Relaxed crystal structures

ZnWNF5 (P4), relaxed in r2SCANh:
{"group": "P4", "cell": {"a": 5.519, "c": 3.914}, "sites": [["W", "1a", 0, 0, 0], ["N", "1a", 0, 0, 0.4304], ["Zn", "1b", 0.5, 0.5, 0.9311], ["F", "1b", 0.5, 0.5, 0.4313], ["F", "4d", 0.2886, 0.1877, 0.9305]]}

ZnWO3F2 (C2/m), relaxed in r2SCANh:
{"group": "I2/m", "cell": {"a": 12.804, "b": 3.768, "c": 7.784, "beta": 89.79}, "sites": [["W", "4i", 0.3606, 0, 0.262], ["Zn", "4i", 0.6491, 0, 0.2553], ["O", "4i", 0.1802, 0, 0.2587], ["O", "4i", 0.4929, 0, 0.2212], ["O", "4i", 0.3598, 0, 0.4847], ["F", "4i", 0.3286, 0, 0.0114], ["F", "4i", 0.8186, 0, 0.2584]]}

ZnWO3F2 (Pmma), no spin, relaxed in r2SCANh:
{"group": "Pmma", "cell": {"a": 3.775, "b": 3.711, "c": 14.259}, "sites": [["Zn", "2e", 0.25, 0, 0.0919], ["W", "2e", 0.25, 0, 0.3962], ["O", "2e", 0.25, 0, 0.279], ["O", "2e", 0.25, 0, 0.5698], ["O", "2f", 0.25, 0.5, 0.4189], ["F", "2e", 0.25, 0, 0.9414], ["F", "2f", 0.25, 0.5, 0.1314]]}

MgZnWO4F2 (P2/c), relaxed in r2SCANh:
{"group": "P2/c", "cell": {"a": 4.661, "b": 16.973, "c": 4.92, "beta": 90.51}, "sites": [["Zn", "2e", 0, 0.0605, 0.25], ["Zn", "2e", 0, 0.2752, 0.75], ["W", "2f", 0.5, 0.1065, 0.75], ["W", "2f", 0.5, 0.2298, 0.25], ["Mg", "2e", 0, 0.3902, 0.25], ["Mg", "2f", 0.5, 0.4475, 0.75], ["O", "4g", 0.2443, 0.0417, 0.5979], ["O", "4g", 0.2835, 0.1324, 0.0625], ["O", "4g", 0.2835, 0.2036, 0.5616], ["O", "4g", 0.2462, 0.2945, 0.0953], ["F", "4g", 0.2267, 0.3744, 0.5844], ["F", "4g", 0.2723, 0.4627, 0.083]]}

Na2Zn4W4SiO16F6 (C2/m), relaxed in r2SCANh:
{"group": "C2/m", "cell": {"a": 4.88, "b": 32.621, "c": 4.67, "beta": 91.96}, "sites": [["Si", "2c", 0, 0, 0.5], ["Na", "4g", 0, 0.4584, 0], ["Zn", "4g", 0, 0.2827, 0], ["Zn", "4g", 0, 0.1095, 0], ["W", "4h", 0, 0.1943, 0.5], ["W", "4h", 0, 0.3708, 0.5], ["O", "8j", 0.844, 0.2281, 0.2438], ["O", "8j", 0.309, 0.1806, 0.2849], ["O", "8j", 0.8065, 0.1436, 0.2814], ["O", "8j", 0.3273, 0.0967, 0.2486], ["F", "8j", 0.8614, 0.0372, 0.2849], ["F", "4i", 0.7184, 0, 0.6987]]}

Na2Zn4W4SiO16F6 (C2/m), relaxed in HSEsol:
{"group": "C2/m", "cell": {"a": 4.855, "b": 32.716, "c": 4.656, "beta": 92.07}, "sites": [["Si", "2c", 0, 0, 0.5], ["Na", "4g", 0, 0.458, 0], ["Zn", "4g", 0, 0.2824, 0], ["Zn", "4g", 0, 0.1113, 0], ["W", "4h", 0, 0.1947, 0.5], ["W", "4h", 0, 0.3695, 0.5], ["O", "8j", 0.8449, 0.2284, 0.2434], ["O", "8j", 0.3098, 0.1812, 0.2857], ["O", "8j", 0.8073, 0.1447, 0.2825], ["O", "8j", 0.3274, 0.0982, 0.2481], ["F", "8j", 0.86, 0.037, 0.2865], ["F", "4i", 0.7192, 0, 0.7005]]}

Li2Zn4W4SiO16F6 (C2/m), relaxed in r2SCANh:
{"group": "C2/m", "cell": {"a": 4.885, "b": 31.516, "c": 4.686, "beta": 91.36}, "sites": [["Si", "2a", 0, 0, 0], ["Li", "4g", 0, 0.4544, 0], ["Zn", "4g", 0, 0.2834, 0], ["Zn", "4g", 0, 0.104, 0], ["W", "4h", 0, 0.1926, 0.5], ["W", "4h", 0, 0.3745, 0.5], ["O", "8j", 0.8451, 0.2274, 0.2441], ["O", "8j", 0.3106, 0.1785, 0.285], ["O", "8j", 0.8104, 0.1399, 0.2835], ["O", "8j", 0.3382, 0.0914, 0.2467], ["F", "8j", 0.8595, 0.0388, 0.2009], ["F", "4i", 0.2903, 0, 0.1991]]}

Na2Zn4W4SiO16F6 (C2/m), relaxed in r2SCANh:
{"group": "C2/m", "cell": {"a": 4.962, "b": 33.055, "c": 4.674, "beta": 92.36}, "sites": [["Si", "2a", 0, 0, 0], ["Na", "4g", 0, 0.451, 0], ["Zn", "4g", 0, 0.2815, 0], ["Zn", "4g", 0, 0.111, 0], ["W", "4h", 0, 0.1951, 0.5], ["W", "4h", 0, 0.3674, 0.5], ["O", "8j", 0.8464, 0.2286, 0.2429], ["O", "8j", 0.3079, 0.1827, 0.2868], ["O", "8j", 0.805, 0.1454, 0.2808], ["O", "8j", 0.326, 0.1003, 0.2517], ["F", "8j", 0.8797, 0.0374, 0.2095], ["F", "4i", 0.2876, 0, 0.1998]]}

Na2Zn4W4SiO16F6 (C2/m), no spin, relaxed in r2SCANh:
{"group": "C2/m", "cell": {"a": 4.847, "b": 33.418, "c": 4.674, "beta": 91.84}, "sites": [["Si", "2a", 0, 0, 0], ["Na", "4h", 0, 0.458, 0.5], ["Zn", "4g", 0, 0.2818, 0], ["Zn", "4g", 0, 0.109, 0], ["W", "4h", 0, 0.1953, 0.5], ["W", "4h", 0, 0.3673, 0.5], ["O", "8j", 0.8441, 0.2285, 0.2445], ["O", "8j", 0.3109, 0.1821, 0.2847], ["O", "8j", 0.8082, 0.1458, 0.2772], ["O", "8j", 0.324, 0.0994, 0.2604], ["F", "8j", 0.8527, 0.0367, 0.1955], ["F", "4i", 0.2759, 0, 0.2257]]}

Na2Zn4W4SiO16F6 (C2/m), relaxed in r2SCANh:
{"group": "C2/m", "cell": {"a": 4.847, "b": 33.417, "c": 4.674, "beta": 91.83}, "sites": [["Si", "2a", 0, 0, 0], ["Na", "4h", 0, 0.458, 0.5], ["Zn", "4g", 0, 0.2818, 0], ["Zn", "4g", 0, 0.109, 0], ["W", "4h", 0, 0.1953, 0.5], ["W", "4h", 0, 0.3673, 0.5], ["O", "8j", 0.8441, 0.2285, 0.2445], ["O", "8j", 0.311, 0.1821, 0.2847], ["O", "8j", 0.8082, 0.1458, 0.2772], ["O", "8j", 0.324, 0.0994, 0.2604], ["F", "8j", 0.8526, 0.0367, 0.1955], ["F", "4i", 0.2759, 0, 0.2257]]}

Na2Zn4W4SiO16F6 (P-1), relaxed in r2SCANh:
{"group": "P-1", "cell": {"a": 4.659, "b": 9.742, "c": 16.71, "alpha": 81.82, "beta": 89.36, "gamma": 87.91}, "sites": [["Na", "2i", 0.0318, 0.0429, 0.4169], ["Na", "2i", 0.0452, 0.497, 0.5821], ["Zn", "2i", 0.0051, 0.6896, 0.7345], ["Zn", "2i", 0.0075, 0.1965, 0.7095], ["Zn", "2i", 0.0011, 0.6095, 0.065], ["Zn", "2i", 0.0037, 0.8911, 0.9348], ["W", "2i", 0.4963, 0.8478, 0.1126], ["W", "2i", 0.4949, 0.0668, 0.2393], ["W", "2i", 0.5009, 0.6516, 0.8922], ["W", "2i", 0.5031, 0.4335, 0.7608], ["Si", "2i", 0.4972, 0.2435, 0.5233], ["O", "2i", 0.2376, 0.6273, 0.3047], ["O", "2i", 0.2476, 0.0253, 0.6953], ["O", "2i", 0.2441, 0.7148, 0.9595], ["O", "2i", 0.2421, 0.9429, 0.0456], ["O", "2i", 0.2458, 0.2131, 0.9541], ["O", "2i", 0.2438, 0.4428, 0.0411], ["O", "2i", 0.249, 0.1467, 0.303], ["O", "2i", 0.2592, 0.5438, 0.6969], ["O", "2i", 0.2828, 0.5054, 0.8636], ["O", "2i", 0.2766, 0.919, 0.215], ["O", "2i", 0.2788, 0.1885, 0.1363], ["O", "2i", 0.285, 0.2737, 0.7857], ["O", "2i", 0.2799, 0.4225, 0.2061], ["O", "2i", 0.2861, 0.7732, 0.794], ["O", "2i", 0.2833, 0.6862, 0.1391], ["O", "2i", 0.2897, 0.0037, 0.8611], ["F", "2i", 0.2795, 0.29, 0.601], ["F", "2i", 0.2812, 0.8459, 0.4039], ["F", "2i", 0.2738, 0.3338, 0.4555], ["F", "2i", 0.2901, 0.8042, 0.5502], ["F", "2i", 0.3009, 0.1022, 0.5223], ["F", "2i", 0.3088, 0.6148, 0.4751]]}

Na2Zn4W4SiO16F6 (P-1), relaxed in r2SCANh:
{"group": "P-1", "cell": {"a": 4.669, "b": 4.895, "c": 16.472, "alpha": 83.04, "beta": 85, "gamma": 88.01}, "sites": [["Na", "2i", 0.0719, 0.9313, 0.579], ["Zn", "2i", 0.0166, 0.7745, 0.9349], ["Zn", "2i", 0.083, 0.3704, 0.7186], ["W", "2i", 0.441, 0.1513, 0.2412], ["W", "2i", 0.4692, 0.7042, 0.1115], ["Si", "1h", 0.5, 0.5, 0.5], ["O", "2i", 0.1759, 0.3008, 0.3071], ["O", "2i", 0.2278, 0.8544, 0.2152], ["O", "2i", 0.2312, 0.8882, 0.0446], ["O", "2i", 0.2482, 0.385, 0.1389], ["O", "2i", 0.2558, 0.4226, 0.9571], ["O", "2i", 0.3213, 0.9974, 0.8617], ["O", "2i", 0.3223, 0.0363, 0.693], ["O", "2i", 0.3349, 0.5292, 0.789], ["F", "2i", 0.2583, 0.7123, 0.4533], ["F", "2i", 0.3027, 0.5213, 0.5931], ["F", "2i", 0.311, 0.2298, 0.485]]}
